Relaxed structures from a DFT study of NH3 adsorbed on AlN(0001), with NH2 on three in four of the top Al atoms and NH3 on the rest

They can include metastable forms and reference structures, such as a clean host or a free molecule. Learned potentials proposed many of the starting structures, and made any amorphous part.

A slab (Al48H39N61), relaxed in r2SCAN+rVV10 with the first 57 atoms held:
148
Lattice="10.7517 0 0 -5.3759 9.3113 0 0 0 29" pbc="T T F"
H 1.787 0.009 5
H -0.886 1.552 5
H 1.786 3.095 5
H 7.163 3.113 5
H 4.49 4.656 5
H 1.787 6.216 5
H 7.163 6.199 5
H -0.885 7.759 5
H 1.787 9.303 5
N 7.169 0.002 6.022
N 4.48 1.552 6.023
N 9.854 1.552 6.022
N 1.793 3.106 6.022
N 7.169 3.103 6.022
N -0.896 4.656 6.023
N 4.478 4.656 6.022
N -3.583 6.209 6.023
N 1.793 6.206 6.022
N -0.897 7.76 6.023
N 4.48 7.759 6.023
N -3.583 9.31 6.023
Al 3.621 0.063 6.587
Al 0.896 1.552 6.617
Al 6.199 1.552 6.587
Al 3.62 3.041 6.587
Al -1.755 3.167 6.587
Al 0.823 4.656 6.587
Al 6.272 4.656 6.617
Al -1.755 6.144 6.587
Al 3.62 6.271 6.587
Al 0.896 7.76 6.617
Al 6.199 7.759 6.587
Al 3.621 9.248 6.587
N 3.584 0 8.482
N 8.96 0 8.482
N 0.896 1.552 8.482
N 6.272 1.552 8.482
N -1.792 3.104 8.482
N 3.584 3.104 8.482
N 0.896 4.656 8.482
N 6.272 4.656 8.482
N -1.792 6.207 8.482
N 3.584 6.207 8.482
N -4.48 7.759 8.482
N 0.896 7.759 8.482
Al 1.792 0 9.07
Al 7.168 0 9.07
Al -0.896 1.552 9.07
Al 4.48 1.552 9.07
Al 1.792 3.104 9.07
Al 7.168 3.104 9.07
Al -0.896 4.656 9.07
Al 4.48 4.656 9.07
Al -3.584 6.207 9.07
Al 1.792 6.207 9.07
Al -0.896 7.759 9.07
Al 4.48 7.759 9.07
N 1.791 0.007 10.947
N -0.891 1.549 10.949
N 7.168 3.11 10.949
N 7.162 6.204 10.947
N -0.89 7.756 10.947
N 1.787 9.308 10.949
N 4.48 1.554 10.957
N 1.788 3.103 10.953
N -0.894 4.655 10.958
N 4.483 4.653 10.953
N 1.793 6.212 10.953
N 4.479 7.758 10.957
Al 8.953 0.004 11.562
Al 0.896 1.553 11.583
Al 6.279 1.556 11.562
Al 3.578 3.107 11.568
Al 8.96 3.096 11.562
Al 0.902 4.66 11.568
Al 6.271 4.655 11.584
Al -1.798 6.211 11.556
Al 3.585 6.2 11.568
Al -4.473 7.763 11.555
Al 0.897 7.759 11.583
Al -1.792 9.304 11.555
N 8.947 0 13.441
N 6.278 1.563 13.442
N -1.785 3.093 13.442
N -1.806 6.209 13.432
N -4.471 7.771 13.431
N -1.786 9.299 13.432
N 0.897 1.554 13.462
N 3.569 3.099 13.455
N 0.9 4.671 13.455
N 6.27 4.656 13.463
N 3.595 6.197 13.455
N 0.897 7.758 13.463
Al 4.482 1.544 13.969
Al -0.904 4.658 13.97
Al 4.486 7.765 13.969
Al 1.804 0.007 14.067
Al 7.157 0.01 14.084
Al 9.854 1.538 14.083
Al 1.773 3.108 14.085
Al 7.181 3.109 14.085
Al 4.485 4.637 14.085
Al 1.806 6.222 14.085
Al 7.156 6.215 14.069
Al -0.896 7.746 14.068
N 7.009 -0.001 15.927
N 1.894 0.095 15.931
N -0.814 1.415 15.926
N 4.474 1.46 15.903
N 1.613 3.163 15.933
N 7.244 3.245 15.927
N 4.519 4.474 15.933
N -0.976 4.706 15.903
N 7.034 6.25 15.932
N 1.93 6.335 15.933
N -0.865 7.625 15.931
N 4.563 7.804 15.902
H 5.295 0.891 16.179
H 3.588 1.001 16.193
H -1.879 4.28 16.177
H -0.931 5.704 16.195
H 5.403 7.266 16.194
H 4.643 8.8 16.175
H 1.052 0.563 16.262
H -0.171 2.1 16.315
H 4.557 2.405 16.282
H 6.329 3.463 16.314
H -0.199 4.162 16.283
H 7.055 5.286 16.262
H 3.702 7.404 16.281
H -0.04 8.123 16.26
H 1.907 8.414 16.319
H 1.786 4.048 16.387
H 3.667 4.185 16.391
H 2.608 5.745 16.394
H -2.914 6.67 16.385
H -1.63 8.112 16.384
H -3.522 8.501 16.384
H 7.382 0.721 16.525
H 9.123 1.39 16.519
H 1.971 2.413 16.509
H 7.673 2.561 16.531
H 4.995 5.159 16.506
H 1.1 6.407 16.507
N 8.072 1.563 18.656
H 8.858 1.026 19.001
H 8.158 2.496 19.042
H 7.235 1.154 19.053

A slab (Al48H39N61), relaxed in r2SCAN+rVV10 with the first 57 atoms held:
148
Lattice="10.7517 0 0 -5.3759 9.3113 0 0 0 29" pbc="T T F"
H 1.787 0.009 5
H -0.886 1.552 5
H 1.786 3.095 5
H 7.163 3.113 5
H 4.49 4.656 5
H 1.787 6.216 5
H 7.163 6.199 5
H -0.885 7.759 5
H 1.787 9.303 5
N 7.169 0.002 6.022
N 4.48 1.552 6.023
N 9.854 1.552 6.022
N 1.793 3.106 6.022
N 7.169 3.103 6.022
N -0.896 4.656 6.023
N 4.478 4.656 6.022
N -3.583 6.209 6.023
N 1.793 6.206 6.022
N -0.897 7.76 6.023
N 4.48 7.759 6.023
N -3.583 9.31 6.023
Al 3.621 0.063 6.587
Al 0.896 1.552 6.617
Al 6.199 1.552 6.587
Al 3.62 3.041 6.587
Al -1.755 3.167 6.587
Al 0.823 4.656 6.587
Al 6.272 4.656 6.617
Al -1.755 6.144 6.587
Al 3.62 6.271 6.587
Al 0.896 7.76 6.617
Al 6.199 7.759 6.587
Al 3.621 9.248 6.587
N 3.584 0 8.482
N 8.96 0 8.482
N 0.896 1.552 8.482
N 6.272 1.552 8.482
N -1.792 3.104 8.482
N 3.584 3.104 8.482
N 0.896 4.656 8.482
N 6.272 4.656 8.482
N -1.792 6.207 8.482
N 3.584 6.207 8.482
N -4.48 7.759 8.482
N 0.896 7.759 8.482
Al 1.792 0 9.07
Al 7.168 0 9.07
Al -0.896 1.552 9.07
Al 4.48 1.552 9.07
Al 1.792 3.104 9.07
Al 7.168 3.104 9.07
Al -0.896 4.656 9.07
Al 4.48 4.656 9.07
Al -3.584 6.207 9.07
Al 1.792 6.207 9.07
Al -0.896 7.759 9.07
Al 4.48 7.759 9.07
N 1.79 0.007 10.946
N 7.162 6.203 10.945
N -0.89 7.757 10.945
N -0.892 1.548 10.951
N 4.48 1.554 10.958
N 1.787 3.103 10.95
N 7.168 3.108 10.951
N -0.894 4.654 10.957
N 4.483 4.652 10.951
N 1.794 6.213 10.951
N 4.478 7.759 10.958
N 1.788 9.309 10.952
Al 8.954 0.003 11.568
Al 0.896 1.554 11.583
Al 6.278 1.555 11.566
Al 3.575 3.107 11.567
Al 8.96 3.096 11.565
Al 0.904 4.661 11.566
Al 6.271 4.654 11.582
Al -1.798 6.211 11.551
Al 3.585 6.199 11.569
Al -4.474 7.763 11.553
Al 0.898 7.759 11.582
Al -1.793 9.304 11.552
N -1.784 3.093 13.448
N -1.805 6.21 13.426
N -4.47 7.768 13.428
N -1.79 9.298 13.428
N 0.897 1.555 13.463
N 6.275 1.563 13.451
N 3.564 3.099 13.452
N 0.902 4.675 13.45
N 6.271 4.654 13.46
N 3.597 6.193 13.454
N 0.895 7.759 13.461
N 3.572 9.308 13.452
Al 4.474 1.545 13.967
Al -0.899 4.661 13.962
Al 4.489 7.758 13.972
Al 1.801 0.005 14.063
Al 7.154 0.004 14.09
Al 9.859 1.538 14.088
Al 1.769 3.113 14.091
Al 7.179 3.112 14.086
Al 4.487 4.631 14.085
Al 1.806 6.225 14.089
Al 7.159 6.213 14.062
Al -0.898 7.748 14.06
N 7.002 0.036 15.935
N 1.88 0.094 15.926
N 9.893 1.387 15.932
N 4.43 1.472 15.899
N 1.589 3.168 15.932
N 7.304 3.216 15.931
N 4.541 4.433 15.928
N -0.951 4.749 15.888
N 7.044 6.235 15.925
N 1.974 6.347 15.925
N -0.88 7.653 15.93
N 4.586 7.756 15.903
H 1.039 0.574 16.242
H 5.219 0.888 16.206
H 3.527 1.036 16.18
H -1.85 4.348 16.19
H 7.069 5.269 16.247
H -0.9 5.752 16.155
H 5.419 7.192 16.177
H -0.027 8.126 16.23
H 4.704 8.731 16.209
H 4.529 2.425 16.261
H -0.174 4.217 16.286
H 2.683 5.743 16.32
H 3.715 7.371 16.278
H -1.624 8.203 16.346
H 9.066 1.099 16.433
H 7.956 2.615 16.412
H 1.762 4.037 16.419
H 3.683 4.179 16.397
H -2.914 6.668 16.383
H -3.543 8.507 16.394
H 1.955 8.533 16.44
H 7.197 0.878 16.454
H -0.348 2.085 16.458
H 1.885 2.398 16.517
H 6.446 3.306 16.46
H 5.053 5.086 16.507
H 1.201 6.361 16.579
H -0.5 6.722 18.035
N -0.025 6.098 18.685
H -0.716 5.428 19.002
H 0.231 6.652 19.494

A slab (Al48H39N61), relaxed in r2SCAN+rVV10 with the first 57 atoms held:
148
Lattice="10.7517 0 0 -5.3759 9.3113 0 0 0 29" pbc="T T F"
H 1.787 0.009 5
H -0.886 1.552 5
H 1.786 3.095 5
H 7.163 3.113 5
H 4.49 4.656 5
H 1.787 6.216 5
H 7.163 6.199 5
H -0.885 7.759 5
H 1.787 9.303 5
N 7.169 0.002 6.022
N 4.48 1.552 6.023
N 9.854 1.552 6.022
N 1.793 3.106 6.022
N 7.169 3.103 6.022
N -0.896 4.656 6.023
N 4.478 4.656 6.022
N -3.583 6.209 6.023
N 1.793 6.206 6.022
N -0.897 7.76 6.023
N 4.48 7.759 6.023
N -3.583 9.31 6.023
Al 3.621 0.063 6.587
Al 0.896 1.552 6.617
Al 6.199 1.552 6.587
Al 3.62 3.041 6.587
Al -1.755 3.167 6.587
Al 0.823 4.656 6.587
Al 6.272 4.656 6.617
Al -1.755 6.144 6.587
Al 3.62 6.271 6.587
Al 0.896 7.76 6.617
Al 6.199 7.759 6.587
Al 3.621 9.248 6.587
N 3.584 0 8.482
N 8.96 0 8.482
N 0.896 1.552 8.482
N 6.272 1.552 8.482
N -1.792 3.104 8.482
N 3.584 3.104 8.482
N 0.896 4.656 8.482
N 6.272 4.656 8.482
N -1.792 6.207 8.482
N 3.584 6.207 8.482
N -4.48 7.759 8.482
N 0.896 7.759 8.482
Al 1.792 0 9.07
Al 7.168 0 9.07
Al -0.896 1.552 9.07
Al 4.48 1.552 9.07
Al 1.792 3.104 9.07
Al 7.168 3.104 9.07
Al -0.896 4.656 9.07
Al 4.48 4.656 9.07
Al -3.584 6.207 9.07
Al 1.792 6.207 9.07
Al -0.896 7.759 9.07
Al 4.48 7.759 9.07
N 1.791 0.007 10.946
N -0.891 1.549 10.949
N 7.168 3.109 10.949
N 7.162 6.204 10.947
N -0.89 7.756 10.947
N 1.787 9.308 10.949
N 4.48 1.554 10.958
N 1.788 3.103 10.953
N -0.894 4.655 10.958
N 4.483 4.652 10.953
N 1.793 6.212 10.952
N 4.479 7.758 10.957
Al 8.953 0.004 11.562
Al 0.896 1.553 11.583
Al 6.279 1.556 11.562
Al 3.577 3.107 11.568
Al 8.96 3.096 11.562
Al 0.902 4.66 11.568
Al 6.271 4.655 11.584
Al -1.798 6.211 11.556
Al 3.585 6.2 11.568
Al -4.473 7.763 11.555
Al 0.897 7.759 11.583
Al -1.792 9.304 11.555
N 8.947 0 13.441
N 6.278 1.563 13.442
N -1.785 3.093 13.442
N -1.806 6.209 13.432
N -4.471 7.771 13.431
N -1.786 9.298 13.432
N 0.897 1.554 13.462
N 3.569 3.099 13.455
N 0.9 4.671 13.455
N 6.27 4.655 13.463
N 3.595 6.197 13.455
N 0.897 7.757 13.462
Al 4.482 1.544 13.969
Al -0.904 4.658 13.97
Al 4.486 7.765 13.969
Al 1.804 0.007 14.067
Al 7.157 0.009 14.084
Al 9.853 1.538 14.083
Al 1.773 3.108 14.085
Al 7.182 3.108 14.086
Al 4.485 4.637 14.085
Al 1.806 6.222 14.084
Al 7.156 6.215 14.068
Al -0.896 7.746 14.068
N 7.008 0.001 15.926
N 1.894 0.096 15.931
N -0.814 1.415 15.926
N 4.474 1.459 15.903
N 1.613 3.162 15.933
N 7.244 3.244 15.927
N 4.519 4.473 15.933
N -0.975 4.708 15.903
N 7.034 6.25 15.931
N 1.932 6.337 15.933
N -0.864 7.624 15.931
N 4.563 7.804 15.902
H 5.294 0.891 16.178
H 3.587 1.001 16.194
H -1.878 4.282 16.178
H -0.929 5.705 16.194
H 5.404 7.265 16.194
H 4.645 8.8 16.175
H 1.05 0.561 16.261
H -0.171 2.099 16.316
H 4.558 2.405 16.281
H 6.331 3.463 16.317
H -0.198 4.162 16.282
H 7.054 5.286 16.261
H 3.702 7.402 16.279
H -0.039 8.124 16.259
H 1.907 8.418 16.323
H 1.787 4.045 16.39
H 3.667 4.183 16.391
H 2.608 5.742 16.391
H -2.915 6.67 16.386
H -1.629 8.109 16.386
H -3.519 8.502 16.385
H 7.377 0.728 16.519
H 9.123 1.39 16.519
H 1.969 2.409 16.508
H 7.68 2.569 16.537
H 4.994 5.157 16.506
H 1.101 6.407 16.506
N 8.08 1.531 18.646
H 8.582 0.702 18.946
H 7.152 1.476 19.051
H 8.542 2.325 19.073
